Relaxed surfaces of Na3TaNb2O6 (P-6m2)

Miller indices refer to the conventional cell with roughly a = 2.9 Å, c = 17.4 Å. A slab's termination, or an adsorbate's site, needn't be the most stable one. Unless it was free, the lattice is the bulk crystal's, which may come from another functional.

A (0001) slab (6 Na, 4 Nb, 12 O and 2 Ta atoms), relaxed in r2SCAN with the first 14 atoms held:
24
Lattice="2.9481 0 0 0 5.1063 0 0 0 32.3242" pbc="T T F"
O 1.474 0.851 11.657
O 0 3.404 11.657
Na 0 0 13.254
Na 1.474 2.553 13.254
O 1.474 0.851 14.85
O 0 3.404 14.85
Nb 0 1.702 16.155
Nb 1.474 4.255 16.155
O 1.474 0.851 17.461
O 0 3.404 17.461
Na 0 0 19.057
Na 1.474 2.553 19.057
O 1.474 0.851 20.655
O 0 3.404 20.655
Na 0 5.093 7.62
O 1.474 0.833 9.07
O 0 3.422 9.109
Nb 0 1.707 10.339
Nb 1.474 4.246 10.366
Ta 0 1.694 21.951
Ta 1.474 4.262 21.976
O 1.474 0.869 23.207
O 0 3.386 23.245
Na 1.474 2.539 24.722

A (0001) slab (6 Na, 4 Nb, 12 O and 2 Ta atoms), relaxed in r2SCAN:
24
Lattice="2.9481 0 0 0 5.1063 0 0 0 32.3242" pbc="T T F"
Na 0 5.091 7.62
O 1.474 0.833 9.071
O 0 3.424 9.113
Nb 0 1.712 10.338
Nb 1.474 4.249 10.371
O 1.474 0.86 11.653
O 0 3.399 11.671
Na 0 0.005 13.242
Na 1.474 2.551 13.247
O 1.474 0.852 14.856
O 0 3.406 14.857
Ta 0 1.703 16.162
Ta 1.474 4.257 16.162
O 1.474 0.853 17.467
O 0 3.405 17.468
Na 1.474 2.559 19.083
Na 0 5.104 19.077
O 1.474 0.846 20.653
O 0 3.413 20.671
Nb 0 1.696 21.954
Nb 1.474 4.265 21.986
O 1.474 0.871 23.211
O 0 3.386 23.253
Na 1.474 2.537 24.704

A (0001) slab (3 Na, 2 Nb, 6 O and 1 Ta atoms), relaxed in r2SCAN with the first 6 atoms held:
12
Lattice="2.9481 0 0 -1.4741 2.5531 0 0 0 30.727" pbc="T T F"
Na 0 0 11.67
O 1.474 0.851 13.266
Nb 0 1.702 14.572
O 1.474 0.851 15.877
Na 0 0 17.473
O 1.474 0.851 19.07
O 1.474 0.851 7.615
Ta 0 1.702 8.755
O 1.474 0.851 10.08
Nb 0 1.702 20.374
O 1.474 0.851 21.686
Na 0 0 23.267

A (0001) slab (9 Na, 6 Nb, 18 O and 3 Ta atoms), relaxed in r2SCAN with the first 21 atoms held:
36
Lattice="5.1063 0 0 2.5531 4.4222 0 0 0 32.3242" pbc="T T F"
O 3.404 0 11.657
O 0.851 1.474 11.657
O 3.404 2.948 11.657
Na 0 0 13.254
Na 2.553 1.474 13.254
Na 5.106 2.948 13.254
O 3.404 0 14.85
O 0.851 1.474 14.85
O 3.404 2.948 14.85
Nb 1.702 0 16.155
Nb 4.255 1.474 16.155
Nb 1.702 2.948 16.155
O 3.404 0 17.461
O 0.851 1.474 17.461
O 3.404 2.948 17.461
Na 0 0 19.057
Na 2.553 1.474 19.057
Na 5.106 2.948 19.057
O 3.404 0 20.655
O 0.851 1.474 20.655
O 3.404 2.948 20.655
Na 0 0 7.569
Na 2.553 1.474 7.569
O 3.412 0.014 9.069
O 0.859 1.46 9.069
O 3.388 2.948 9.069
Nb 4.259 1.481 10.353
Nb 6.801 2.948 10.353
Nb 4.259 4.416 10.353
Ta 1.692 0.017 21.961
Ta 4.245 1.457 21.961
Ta 1.722 2.948 21.961
O 5.95 1.487 23.198
O 3.419 2.948 23.198
O 5.95 4.409 23.198
Na 5.106 2.948 24.664
